Relaxed structures from a DFT study of Cl on Se's site in Ge4Se3S (P-1)

They can include metastable forms and reference structures, such as a clean host or a free molecule. Learned potentials proposed many of the starting structures, and made any amorphous part.

A periodic cell (ClGe72S18Se53, charge -1), relaxed in r2SCAN+rVV10:
144
Lattice="7.2487 8.5952 -10.8559 7.1351 8.7137 10.8612 10.3895 -8.62 10.8881" pbc="T T T"
S 5.489 6.393 -7.079
Se 7.849 9.307 -6.964
Ge 7.865 6.72 -6.701
Ge 7.561 4.66 -4.073
Ge 10.093 7.579 -4.131
Se 10.112 5.023 -3.858
S 6.632 7.921 -3.876
Se 9.111 10.809 -3.913
S 12.472 7.965 -3.805
Se 10.589 2.159 -1.651
Se 9.562 7.929 -1.671
Se 11.895 10.866 -1.672
Se 4.646 2.226 -1.638
Se 7.111 5.125 -1.598
Se 13.042 5.084 -1.612
Ge 2.078 2.041 -1.487
Ge 6.986 7.669 -1.474
Ge 11.743 13.406 -1.465
Ge 8.053 1.84 -1.427
Ge 13.942 1.85 -1.42
Ge 10.527 4.704 -1.363
Ge 4.564 4.79 -1.402
Ge 12.9 7.633 -1.426
Ge 9.407 10.452 -1.394
Ge 6.045 1.058 1.337
Ge 10.871 6.831 1.342
Ge 16.767 6.808 1.302
Ge 11.939 1.054 1.365
Ge 17.782 1.063 1.387
Ge 8.49 3.927 1.422
Ge 14.366 3.923 1.424
Ge 13.288 9.696 1.409
Ge 15.647 12.616 1.351
Se 3.538 0.689 1.645
Se 9.435 0.675 1.623
Se 15.291 0.688 1.646
Se 8.359 6.467 1.621
Se 14.24 6.462 1.619
Se 16.666 9.345 1.644
Se 10.757 9.374 1.62
Se 13.138 12.238 1.614
Se 5.966 3.593 1.653
Se 11.838 3.591 1.65
Se 17.714 3.586 1.669
Se 15.553 15.155 1.67
S 4.159 -2.239 3.79
S 10.017 -2.218 3.81
Se 6.472 0.701 3.831
S 3.06 3.566 3.787
S 8.927 3.563 3.789
S 14.785 3.572 3.805
Se 5.392 6.503 3.839
Se 11.263 6.514 3.838
S 7.85 9.341 3.785
S 13.731 9.336 3.779
Se 16.07 12.252 3.84
Se 12.328 0.718 3.871
Se 17.152 6.485 3.858
Ge 6.545 -1.86 4.114
Ge 3.167 1.147 4.141
Ge 8.992 1.134 4.121
Ge 14.831 1.149 4.129
Ge 5.443 3.957 4.131
Ge 11.303 3.956 4.142
Ge 17.163 3.957 4.137
Ge 7.915 6.913 4.109
Ge 13.789 6.911 4.109
Ge 10.229 9.726 4.114
Ge 16.107 9.697 4.123
Ge 12.676 12.675 4.108
Ge 12.394 -1.852 4.162
Ge 17.095 1.633 6.327
Ge 10.944 1.887 6.645
Ge 5.093 1.793 6.69
Ge 7.521 4.819 6.689
Ge 19.339 4.75 6.721
Ge 9.834 7.694 6.746
Ge 18.271 10.523 6.732
Ge 6.26 -3.95 6.758
Ge 12.049 -3.94 6.844
Ge 8.737 -0.962 6.787
Ge 14.585 -1 6.812
Ge 13.387 4.748 6.791
Ge 15.755 7.559 6.762
Ge 21.642 7.588 6.772
Ge 12.332 10.596 6.759
Se 14.615 -3.565 6.98
Se 8.792 -3.528 7.037
Se 7.587 2.252 6.976
S 9.891 5.258 6.986
Se 12.382 8.039 6.982
Se 18.292 7.962 7.034
S 11.095 -0.473 7.147
Se 13.423 2.215 7.1
S 15.79 5.13 7.063
S 21.708 5.154 7.06
S 14.727 10.942 7.078
S 20.655 10.914 7.08
Cl 16.521 2.343 8.942
Se 10.385 2.472 9.135
Se 9.213 -6.453 9.213
Se 8.167 -0.597 9.243
Se 7.023 5.137 9.188
Se 18.79 5.09 9.205
Se 12.823 5.167 9.238
Se 15.302 8.01 9.243
Se 9.441 8.09 9.229
Se 11.759 -3.651 9.299
Se 14.289 -0.775 9.294
Se 21.209 8.009 9.264
Ge 16.266 4.665 9.382
Ge 10.253 4.992 9.353
Ge 9.284 -3.901 9.533
Ge 11.7 -0.446 9.514
Ge 7.946 1.963 9.472
Ge 18.7 7.626 9.53
Ge 6.964 7.688 9.489
Ge 12.761 7.7 9.472
Ge 13.291 1.614 9.588
Ge 15.371 -1.767 12.223
Ge 14.302 3.937 12.177
Ge 20.151 3.988 12.212
Ge 13.01 -4.69 12.301
Ge 17.806 1.077 12.306
Ge 16.716 6.846 12.304
Ge 10.833 6.869 12.296
Ge 22.583 6.85 12.3
Ge 11.938 1.062 12.364
Se 12.867 -2.153 12.522
Se 15.276 0.77 12.53
Se 11.79 3.593 12.48
Se 17.639 3.615 12.473
Se 14.197 6.505 12.499
Se 20.059 6.527 12.525
S 12.384 0.7 14.719
Se 14.694 3.648 14.726
Se 20.547 3.662 14.707
Ge 12.437 -1.735 15.011
Ge 14.779 1.104 15.021
Ge 11.358 4.05 14.962
Ge 17.212 4.059 14.987
Ge 16.874 1.937 17.582
Se 16.922 -0.621 17.878
S 19.254 2.307 17.875

A periodic cell (ClGe72S18Se53, charge -1), relaxed in r2SCAN+rVV10:
144
Lattice="7.2487 8.5952 -10.8559 7.1351 8.7137 10.8612 10.3895 -8.62 10.8881" pbc="T T T"
S 5.494 6.397 -7.074
Se 7.847 9.307 -6.976
Ge 7.875 6.721 -6.713
Ge 7.561 4.648 -4.095
Ge 10.079 7.579 -4.119
Se 10.109 5.026 -3.856
Se 9.093 10.803 -3.915
S 12.462 7.975 -3.811
Se 11.902 10.859 -1.658
Se 4.649 2.233 -1.628
Se 10.582 2.164 -1.635
Se 7.125 5.128 -1.62
Se 13.036 5.081 -1.623
Se 9.565 7.929 -1.648
Ge 2.097 2.018 -1.471
Ge 6.988 7.672 -1.475
Ge 8.053 1.835 -1.422
Ge 13.931 1.847 -1.421
Ge 10.519 4.71 -1.352
Ge 4.578 4.795 -1.39
Ge 12.886 7.636 -1.427
Ge 9.405 10.452 -1.381
Ge 11.742 13.4 -1.448
Ge 6.045 1.057 1.328
Ge 10.864 6.837 1.329
Ge 16.767 6.813 1.292
Ge 15.644 12.615 1.343
Ge 11.935 1.065 1.356
Ge 17.782 1.066 1.368
Ge 8.489 3.926 1.421
Ge 14.367 3.927 1.424
Ge 13.289 9.7 1.408
Se 3.531 0.698 1.633
Se 9.428 0.689 1.633
Se 5.967 3.592 1.634
Se 11.841 3.596 1.636
Se 8.35 6.471 1.623
Se 14.237 6.467 1.623
Se 16.669 9.349 1.632
Se 10.763 9.374 1.607
Se 13.134 12.244 1.624
Se 15.29 0.689 1.654
Se 17.72 3.583 1.661
Se 15.56 15.15 1.653
S 4.155 -2.228 3.791
S 10.019 -2.218 3.807
Se 6.461 0.706 3.832
S 3.064 3.565 3.784
S 8.926 3.57 3.793
S 14.79 3.572 3.811
Se 5.386 6.503 3.846
Se 11.26 6.516 3.834
S 7.853 9.342 3.78
S 13.73 9.338 3.781
Se 16.066 12.257 3.844
Se 12.328 0.724 3.87
Se 17.145 6.487 3.851
Ge 6.549 -1.853 4.103
Ge 12.402 -1.847 4.149
Ge 8.985 1.146 4.13
Ge 3.164 1.151 4.136
Ge 14.832 1.152 4.138
Ge 5.451 3.955 4.12
Ge 11.307 3.962 4.136
Ge 17.171 3.962 4.134
Ge 7.911 6.919 4.115
Ge 13.787 6.915 4.116
Ge 10.239 9.727 4.105
Ge 16.112 9.703 4.114
Ge 12.68 12.681 4.12
Ge 17.082 1.636 6.32
Ge 10.947 1.886 6.642
Ge 6.258 -3.954 6.749
Ge 5.089 1.793 6.687
Ge 19.326 4.744 6.732
Ge 7.527 4.814 6.702
Ge 15.756 7.546 6.748
Ge 9.847 7.675 6.734
Ge 18.256 10.529 6.74
Ge 12.064 -3.975 6.829
Ge 8.74 -0.962 6.796
Ge 14.577 -0.996 6.827
Ge 13.399 4.758 6.785
Ge 21.638 7.57 6.754
Ge 12.33 10.591 6.766
Se 14.626 -3.565 6.987
Se 8.791 -3.531 7.04
S 17.014 -0.692 7.013
Se 7.585 2.246 6.958
S 9.903 5.237 7.002
Se 12.394 8.036 6.993
Se 18.29 7.966 7.023
S 11.1 -0.474 7.142
Se 13.424 2.221 7.106
S 15.802 5.121 7.076
S 21.701 5.143 7.07
S 14.734 10.937 7.083
S 20.644 10.916 7.075
Cl 16.517 2.343 9.03
Se 10.37 2.45 9.145
Se 9.207 -6.455 9.233
Se 7.02 5.132 9.204
Se 18.78 5.094 9.221
Se 12.83 5.158 9.241
Se 15.32 8 9.232
Se 21.207 8.008 9.248
Se 9.444 8.084 9.209
Se 11.766 -3.657 9.276
Se 14.279 -0.777 9.317
Se 8.16 -0.597 9.252
Ge 16.26 4.69 9.417
Ge 10.265 4.964 9.374
Ge 9.294 -3.903 9.535
Ge 11.688 -0.429 9.514
Ge 7.922 1.955 9.465
Ge 18.694 7.632 9.524
Ge 6.963 7.682 9.486
Ge 12.785 7.683 9.488
Ge 13.288 1.615 9.601
Ge 15.372 -1.779 12.216
Ge 14.296 3.949 12.151
Ge 20.148 3.995 12.206
Ge 13.013 -4.693 12.295
Ge 17.804 1.077 12.3
Ge 10.842 6.872 12.285
Ge 16.713 6.855 12.298
Ge 22.595 6.853 12.3
Ge 11.941 1.076 12.356
Se 12.863 -2.15 12.518
Se 15.284 0.756 12.515
Se 11.779 3.608 12.482
Se 17.636 3.623 12.483
Se 14.194 6.515 12.478
Se 20.07 6.532 12.51
S 12.383 0.701 14.715
Se 14.694 3.646 14.703
Se 20.551 3.663 14.706
Ge 12.43 -1.729 15.012
Ge 14.782 1.102 15.008
Ge 11.354 4.064 14.972
Ge 17.212 4.067 14.995
Ge 16.883 1.931 17.6
Se 16.915 -0.628 17.873
S 19.271 2.276 17.886

A periodic cell (ClGe32S8Se23, charge +1), relaxed in HSE06:
64
Lattice="-11.7588 0.0165 -0.0215 3.5389 -2.9523 -10.8487 -3.7098 -11.5476 0.0072" pbc="T T T"
Ge -11.819 -13.371 -9.55
Ge -5.914 -13.406 -9.525
Ge -3.477 -10.538 -9.46
Ge -1.098 -7.659 -9.515
Ge -6.968 -7.636 -9.529
Ge -9.319 -10.562 -9.419
Ge -4.516 -4.784 -9.395
Ge 1.357 -4.82 -9.416
Se -8.403 -13.796 -9.185
Se -2.521 -13.817 -9.231
Se -5.99 -10.885 -9.216
Se -0.102 -10.893 -9.2
Se -9.46 -8.035 -9.218
Se -3.596 -8.01 -9.213
Se -7.039 -5.103 -9.211
Se -1.158 -5.131 -9.207
S -8.871 -10.909 -7.058
S -3.026 -10.916 -7.084
S -9.951 -5.167 -7.079
Se -6.547 -7.968 -7.025
Se -0.676 -7.993 -7.002
S -4.067 -5.141 -7.043
Se -7.58 -2.258 -6.993
Se -1.752 -2.202 -7.017
Ge -2.969 -13.313 -6.771
Ge -8.743 -13.306 -6.692
Ge -6.49 -10.503 -6.727
Ge -0.657 -10.513 -6.744
Ge -9.907 -7.573 -6.72
Ge -4.028 -7.555 -6.709
Ge -7.569 -4.847 -6.723
Ge -1.687 -4.751 -6.72
Ge -8.727 -1.38 -4.762
Ge -11.292 -3.95 -4.164
Ge -10.252 -9.752 -4.128
Ge -4.392 -9.717 -4.096
Ge -7.917 -6.93 -4.122
Ge -2.034 -6.921 -4.119
Ge -5.403 -3.98 -4.128
Ge -3.095 -1.176 -4.129
S -8.895 -3.643 -3.879
Se -10.104 -12.287 -3.847
Se -4.287 -12.261 -3.819
S -7.881 -9.333 -3.765
S -2.005 -9.335 -3.768
Se -11.275 -6.485 -3.835
Se -5.386 -6.519 -3.83
S -3.022 -3.584 -3.78
Se -11.819 -3.541 -1.665
Cl -9.595 -0.519 -1.685
Se -4.919 -9.357 -1.61
Se -10.82 -9.347 -1.64
Se -2.464 -6.476 -1.616
Se -8.351 -6.439 -1.629
Se -5.922 -3.625 -1.644
Se -3.542 -0.689 -1.621
Ge -8.453 -3.907 -1.479
Ge -7.436 -9.699 -1.405
Ge -13.334 -9.551 -1.438
Ge -2.584 -3.929 -1.413
Ge -10.854 -6.804 -1.332
Ge -4.976 -6.821 -1.327
Ge -6.03 -1.113 -1.328
Ge -0.266 -1.052 -1.344

A periodic cell (ClGe32S8Se23, charge -1), relaxed in HSE06:
64
Lattice="-11.7588 0.0165 -0.0215 3.5389 -2.9523 -10.8487 -3.7098 -11.5476 0.0072" pbc="T T T"
Ge -11.796 -13.458 -9.631
Ge -1.063 -7.652 -9.578
Ge -6.947 -7.619 -9.553
Ge -5.91 -13.406 -9.538
Ge -9.335 -10.534 -9.454
Ge -3.447 -10.542 -9.447
Ge -4.517 -4.778 -9.415
Ge 1.344 -4.775 -9.375
Se -8.397 -13.798 -9.212
Se -2.535 -13.808 -9.216
Se -5.967 -10.886 -9.216
Se -0.103 -10.909 -9.241
Se -9.447 -8.009 -9.226
Se -3.565 -8.017 -9.202
Se -7.033 -5.098 -9.23
Se -1.164 -5.12 -9.225
S -8.888 -10.887 -7.101
S -3.003 -10.91 -7.083
S -9.928 -5.134 -7.066
S -4.058 -5.134 -7.058
Se -7.661 -2.192 -7.08
Se -6.523 -7.954 -7.03
Se -0.642 -7.985 -7.046
Se -1.764 -2.198 -7.041
Ge -0.611 -10.526 -6.762
Ge -8.866 -13.301 -6.726
Ge -2.955 -13.317 -6.724
Ge -6.511 -10.493 -6.743
Ge -9.885 -7.55 -6.731
Ge -4.013 -7.543 -6.707
Ge -7.538 -4.722 -6.742
Ge -1.68 -4.746 -6.736
Ge -6.862 -12.634 -4.288
Ge -1.98 -7.036 -4.152
Ge -8.979 -1.168 -4.193
Ge -4.422 -9.813 -4.122
Ge -10.361 -9.623 -4.092
Ge -7.909 -6.788 -4.106
Ge -11.264 -3.959 -4.053
Ge -5.386 -3.906 -4.084
Se -10.207 -12.216 -3.912
S -2.02 -9.463 -3.865
Se -11.19 -6.546 -3.889
Se -4.413 -12.336 -3.753
S -7.977 -9.188 -3.805
Se -5.331 -6.448 -3.812
S -8.861 -3.573 -3.837
S -3.025 -3.428 -3.755
Cl -9.368 -0.739 -1.894
Se -7.441 -12.011 -1.779
Se -4.979 -9.362 -1.661
Se -10.903 -9.299 -1.635
Se -2.269 -6.79 -1.633
Se -8.315 -6.355 -1.625
Se -11.629 -3.755 -1.589
Se -5.931 -3.487 -1.64
Ge -7.531 -9.532 -1.467
Ge -13.489 -9.351 -1.493
Ge -8.473 -3.83 -1.456
Ge -10.848 -6.736 -1.37
Ge -2.435 -3.504 -1.411
Ge -6.18 -0.957 -1.424
Ge -4.799 -6.863 -1.338
Ge -0.983 -1.392 -1.245

A periodic cell (ClGe32S8Se23, charge +1), relaxed in DD-RSH-CAM:
64
Lattice="-11.7588 0.0165 -0.0215 3.5389 -2.9523 -10.8487 -3.7098 -11.5476 0.0072" pbc="T T T"
Ge -11.82 -13.372 -9.569
Ge -5.915 -13.407 -9.537
Ge -3.475 -10.541 -9.464
Ge -1.099 -7.659 -9.526
Ge -6.969 -7.637 -9.541
Ge -9.317 -10.565 -9.423
Ge -4.512 -4.788 -9.399
Ge 1.361 -4.824 -9.42
Se -8.406 -13.798 -9.185
Se -2.523 -13.818 -9.231
Se -5.992 -10.883 -9.217
Se -0.103 -10.892 -9.201
Se -9.463 -8.035 -9.218
Se -3.599 -8.01 -9.211
Se -7.039 -5.101 -9.214
Se -1.159 -5.129 -9.208
S -8.872 -10.908 -7.053
S -3.028 -10.915 -7.08
S -9.951 -5.165 -7.074
Se -6.551 -7.965 -7.026
Se -0.68 -7.991 -7.001
S -4.068 -5.14 -7.038
Se -7.582 -2.257 -7
Se -1.757 -2.199 -7.017
Ge -2.97 -13.311 -6.762
Ge -8.743 -13.305 -6.681
Ge -6.49 -10.502 -6.718
Ge -0.658 -10.513 -6.735
Ge -9.907 -7.572 -6.709
Ge -4.028 -7.553 -6.696
Ge -7.567 -4.848 -6.714
Ge -1.687 -4.752 -6.71
Ge -8.732 -1.376 -4.771
Ge -11.291 -3.95 -4.173
Ge -10.252 -9.753 -4.135
Ge -4.393 -9.717 -4.106
Ge -7.917 -6.93 -4.133
Ge -2.033 -6.925 -4.13
Ge -5.402 -3.981 -4.137
Ge -3.094 -1.176 -4.14
S -8.896 -3.642 -3.881
Se -10.104 -12.289 -3.843
Se -4.282 -12.264 -3.82
S -7.88 -9.333 -3.77
S -2.005 -9.339 -3.772
Se -11.271 -6.488 -3.834
Se -5.382 -6.523 -3.831
S -3.02 -3.585 -3.785
Se -11.816 -3.541 -1.663
Cl -9.594 -0.517 -1.682
Se -10.82 -9.351 -1.637
Se -4.919 -9.356 -1.61
Se -2.46 -6.478 -1.616
Se -8.348 -6.438 -1.629
Se -5.92 -3.627 -1.643
Se -3.538 -0.689 -1.62
Ge -8.455 -3.903 -1.475
Ge -7.439 -9.696 -1.401
Ge -13.339 -9.551 -1.434
Ge -2.586 -3.927 -1.409
Ge -10.853 -6.805 -1.32
Ge -4.975 -6.819 -1.316
Ge -6.029 -1.113 -1.314
Ge -0.261 -1.048 -1.334

A periodic cell (ClGe32S8Se23, charge -1), relaxed in DD-RSH-CAM:
64
Lattice="-11.7588 0.0165 -0.0215 3.5389 -2.9523 -10.8487 -3.7098 -11.5476 0.0072" pbc="T T T"
Ge -11.8 -13.463 -9.653
Ge -1.062 -7.653 -9.587
Ge -6.946 -7.618 -9.564
Ge -5.906 -13.4 -9.544
Ge -9.336 -10.532 -9.457
Ge -3.447 -10.541 -9.442
Ge -4.515 -4.776 -9.419
Ge 1.342 -4.768 -9.368
Se -8.392 -13.791 -9.214
Se -2.541 -13.802 -9.217
Se -5.969 -10.881 -9.214
Se -0.107 -10.905 -9.25
Se -9.447 -8.001 -9.229
Se -3.566 -8.009 -9.203
Se -7.034 -5.093 -9.232
Se -1.167 -5.114 -9.228
S -8.895 -10.885 -7.094
S -3.003 -10.909 -7.069
S -9.926 -5.133 -7.055
S -4.061 -5.136 -7.05
Se -7.667 -2.189 -7.08
Se -6.532 -7.951 -7.027
Se -0.649 -7.983 -7.04
Se -1.768 -2.203 -7.027
Ge -0.608 -10.525 -6.755
Ge -8.873 -13.302 -6.717
Ge -2.953 -13.315 -6.709
Ge -6.518 -10.489 -6.731
Ge -9.888 -7.551 -6.719
Ge -4.017 -7.543 -6.694
Ge -1.682 -4.753 -6.725
Ge -7.535 -4.717 -6.732
Ge -6.832 -12.656 -4.326
Ge -1.976 -7.042 -4.163
Ge -8.971 -1.168 -4.205
Ge -4.417 -9.812 -4.129
Ge -10.355 -9.616 -4.089
Ge -7.917 -6.787 -4.117
Ge -11.264 -3.96 -4.066
Ge -5.381 -3.907 -4.093
Se -10.195 -12.214 -3.907
S -2.016 -9.467 -3.873
Se -11.184 -6.548 -3.896
Se -4.394 -12.331 -3.755
S -7.966 -9.187 -3.806
Se -5.334 -6.451 -3.819
S -8.859 -3.571 -3.843
S -3.014 -3.448 -3.768
Cl -9.371 -0.733 -1.904
Se -7.426 -12.011 -1.8
Se -4.979 -9.367 -1.651
Se -10.911 -9.307 -1.625
Se -2.264 -6.782 -1.632
Se -8.321 -6.357 -1.623
Se -11.636 -3.763 -1.589
Se -5.929 -3.497 -1.636
Ge -7.532 -9.533 -1.456
Ge -13.491 -9.362 -1.493
Ge -8.479 -3.829 -1.453
Ge -10.858 -6.724 -1.362
Ge -2.446 -3.542 -1.416
Ge -6.162 -0.963 -1.408
Ge -4.797 -6.86 -1.332
Ge -1.021 -1.365 -1.23
